Relaxed crystal structures

ZnMn2S3 (Cmc21), relaxed in r2SCAN:
{"group": "Cmc2_1", "cell": {"a": 11.679, "b": 6.726, "c": 6.366}, "sites": [["Mn", "8b", 0.1651, 0.3359, 0], ["Zn", "4a", 0, 0.1621, 0.5019], ["S", "8b", 0.163, 0.3277, 0.3796], ["S", "4a", 0, 0.1617, 0.8699]]}

LiZn2FeS4 (Pmc21), relaxed in r2SCAN:
{"group": "Pmc2_1", "cell": {"a": 7.601, "b": 13.227, "c": 6.27}, "sites": [["Fe", "4c", 0.2501, 0.0825, 0.5], ["Li", "2a", 0, 0.1684, 0.0025], ["Zn", "2b", 0.5, 0.1727, -0.0028], ["Zn", "2a", 0, 0.3593, 0.5195], ["Li", "2b", 0.5, 0.3388, 0.5118], ["Zn", "4c", 0.2454, 0.4183, 0.0043], ["S", "4c", 0.2571, 0.0761, 0.8619], ["S", "2a", 0, 0.1593, 0.3987], ["S", "2b", 0.5, 0.1572, 0.3771], ["S", "2a", 0, 0.3321, 0.8776], ["S", "2b", 0.5, 0.3325, 0.8873], ["S", "4c", 0.2515, 0.4174, 0.373]]}

Zn3Fe2GeS8 (Pc), relaxed in HSE06:
{"group": "Pn", "cell": {"a": 7.421, "b": 13.12, "c": 6.157, "beta": 89.75}, "sites": [["Fe", "2a", 0.25, 0.0824, 0.5], ["Fe", "2a", 0.7521, 0.0799, 0.4987], ["Zn", "2a", 0.5036, 0.1665, -0.0007], ["Zn", "2a", -0.0185, 0.3363, 0.5024], ["Zn", "2a", 0.234, 0.4228, 0.0015], ["Ge", "2a", 0.734, 0.4174, 0.0033], ["S", "2a", 0.2473, 0.0815, 0.8677], ["S", "2a", 0.7553, 0.078, 0.866], ["S", "2a", 0.0007, 0.1661, 0.3809], ["S", "2a", 0.5022, 0.1629, 0.3817], ["S", "2a", 0.9754, 0.3324, 0.8863], ["S", "2a", 0.4942, 0.3355, 0.8718], ["S", "2a", 0.2421, 0.4227, 0.3853], ["S", "2a", 0.7208, 0.4113, 0.3646]]}

CsZn4Fe5S12 (P1), relaxed in r2SCAN:
{"group": "P1", "cell": {"a": 8.308, "b": 8.312, "c": 8.442, "alpha": 107.54, "beta": 107.76, "gamma": 107.16}, "sites": [["Cs", "1a", -0.0044, -0.0023, -0.0012], ["Fe", "1a", 0.8238, 0.9783, 0.4365], ["Fe", "1a", 0.058, 0.6717, 0.5153], ["Fe", "1a", 0.2887, 0.3689, 0.5982], ["Fe", "1a", 0.4369, 0.8196, 0.9792], ["Fe", "1a", 0.5214, 0.0645, 0.6747], ["Zn", "1a", 0.9781, 0.4452, 0.8218], ["Zn", "1a", 0.3699, 0.5991, 0.2824], ["Zn", "1a", 0.5987, 0.2984, 0.3661], ["Zn", "1a", 0.6565, 0.497, 0.058], ["S", "1a", 0.0719, 0.2234, 0.6766], ["S", "1a", 0.1576, 0.465, 0.391], ["S", "1a", 0.2264, 0.7018, 0.0758], ["S", "1a", 0.3149, 0.923, 0.7653], ["S", "1a", 0.385, 0.1614, 0.4718], ["S", "1a", 0.4366, 0.3631, 0.1424], ["S", "1a", 0.5319, 0.6122, 0.8475], ["S", "1a", 0.6215, 0.8623, 0.5416], ["S", "1a", 0.6861, 0.0632, 0.223], ["S", "1a", 0.7729, 0.301, 0.9233], ["S", "1a", 0.8519, 0.5527, 0.6152], ["S", "1a", 0.9179, 0.7653, 0.31]]}

Zn5Fe5GaGeS16 (P1), relaxed in r2SCAN:
{"group": "P1", "cell": {"a": 7.402, "b": 12.891, "c": 6.128, "alpha": 89.88, "beta": 89.87, "gamma": 89.79}, "sites": [["Fe", "1a", 0.25, 0.0832, 0.5], ["Fe", "1a", 0.7457, 0.9159, 0.0111], ["Fe", "1a", 0.7536, 0.0814, 0.5015], ["Fe", "1a", 0.2515, 0.9183, 1.0116], ["Fe", "1a", 0.4962, 0.1665, 1], ["Zn", "1a", 0.0027, 0.8293, 0.5091], ["Zn", "1a", 0.9859, 0.3417, 0.5272], ["Zn", "1a", 0.4888, 0.6575, 0.0144], ["Zn", "1a", 0.232, 0.419, 0.0121], ["Zn", "1a", 0.7354, 0.5743, 0.5212], ["Ga", "1a", 0.7483, 0.4166, 0.0227], ["Ge", "1a", 0.2404, 0.5821, 0.5138], ["S", "1a", 0.2491, 0.0804, 0.877], ["S", "1a", 0.7482, 0.9184, 0.376], ["S", "1a", 0.745, 0.0815, 0.8651], ["S", "1a", 0.2539, 0.9209, 0.3764], ["S", "1a", 0.0023, 0.1648, 0.3924], ["S", "1a", 0.4987, 0.8349, 0.8937], ["S", "1a", 0.5067, 0.1627, 0.3741], ["S", "1a", 0.0005, 0.8408, 0.8908], ["S", "1a", 0.9881, 0.3236, 0.9007], ["S", "1a", 0.4804, 0.6699, 0.3964], ["S", "1a", 0.4933, 0.3301, 0.8871], ["S", "1a", 0.9962, 0.6627, 0.3777], ["S", "1a", 0.25, 0.4193, 0.3958], ["S", "1a", 0.7494, 0.5816, 0.8969], ["S", "1a", 0.7243, 0.4081, 0.3899], ["S", "1a", 0.2243, 0.5883, 0.8775]]}

Zn5Fe5GaGeS16 (P1), relaxed in r2SCAN:
{"group": "P1", "cell": {"a": 7.457, "b": 13.04, "c": 6.155, "alpha": 89.94, "beta": 89.82, "gamma": 89.85}, "sites": [["Fe", "1a", 0.25, 0.0832, 0.5], ["Fe", "1a", 0.7508, 0.9189, 0.0096], ["Fe", "1a", 0.7591, 0.0819, 0.4971], ["Fe", "1a", 0.2565, 0.9205, 1.01], ["Fe", "1a", 0.5029, 0.1729, 0.9962], ["Zn", "1a", 0.0081, 0.8275, 0.51], ["Zn", "1a", 0.9892, 0.345, 0.5199], ["Zn", "1a", 0.4931, 0.6586, 0.0086], ["Zn", "1a", 0.2352, 0.4221, 0.0069], ["Zn", "1a", 0.7399, 0.5763, 0.5162], ["Ga", "1a", 0.754, 0.4213, 0.0175], ["Ge", "1a", 0.2448, 0.5829, 0.5084], ["S", "1a", 0.2482, 0.0875, 0.8796], ["S", "1a", 0.7533, 0.9159, 0.3829], ["S", "1a", 0.7565, 0.0855, 0.8767], ["S", "1a", 0.2584, 0.9182, 0.3831], ["S", "1a", 0.0046, 0.1718, 0.3846], ["S", "1a", 0.5034, 0.8327, 0.8903], ["S", "1a", 0.5042, 0.1679, 0.3767], ["S", "1a", 0.0049, 0.8372, 0.8887], ["S", "1a", 0.9913, 0.3294, 0.8932], ["S", "1a", 0.4842, 0.6689, 0.3902], ["S", "1a", 0.4987, 0.3349, 0.8865], ["S", "1a", 1.0016, 0.6628, 0.375], ["S", "1a", 0.2526, 0.4219, 0.3896], ["S", "1a", 0.7527, 0.5838, 0.891], ["S", "1a", 0.7297, 0.4119, 0.3836], ["S", "1a", 0.2309, 0.5891, 0.8711]]}

Zn3Fe2SiS8 (P-4), relaxed in r2SCAN:
{"group": "P-4", "cell": {"a": 5.171, "c": 10.607}, "sites": [["Fe", "1a", 0, 0, 0], ["Fe", "1c", 0.5, 0.5, 0], ["Zn", "2g", 0, 0.5, 0.2528], ["Zn", "1b", 0, 0, 0.5], ["Si", "1d", 0.5, 0.5, 0.5], ["S", "4h", 0.2553, 0.2428, 0.123], ["S", "4h", 0.2789, 0.7452, 0.3774]]}

MnFe2S4 (I-42m), relaxed in r2SCAN:
{"group": "I-42m", "cell": {"a": 5.204, "c": 10.861}, "sites": [["Mn", "2a", 0, 0, 0], ["Fe", "4d", 0, 0.5, 0.25], ["S", "8i", 0.2582, 0.2582, 0.1308]]}

Zn3Fe2SiS8 (P21), relaxed in r2SCAN:
{"group": "P2_1", "cell": {"a": 12.929, "b": 6.08, "c": 7.292, "beta": 91.7}, "sites": [["Fe", "2a", 0.0839, 0.5, 0.2534], ["Fe", "2a", 0.0808, 0.4983, 0.7562], ["Zn", "2a", 0.1665, 1.0002, 0.5132], ["Zn", "2a", 0.3373, 0.5005, 0.9966], ["Zn", "2a", 0.4241, 0.9986, 0.2558], ["Si", "2a", 0.416, 0.9975, 0.7551], ["S", "2a", 0.082, 0.8673, 0.2483], ["S", "2a", 0.0775, 0.8652, 0.7621], ["S", "2a", 0.1671, 0.3735, 0.0084], ["S", "2a", 0.1661, 0.3841, 0.5102], ["S", "2a", 0.3324, 0.8866, 0.9866], ["S", "2a", 0.3368, 0.868, 0.5153], ["S", "2a", 0.4282, 0.3853, 0.2619], ["S", "2a", 0.4106, 0.3486, 0.7393]]}
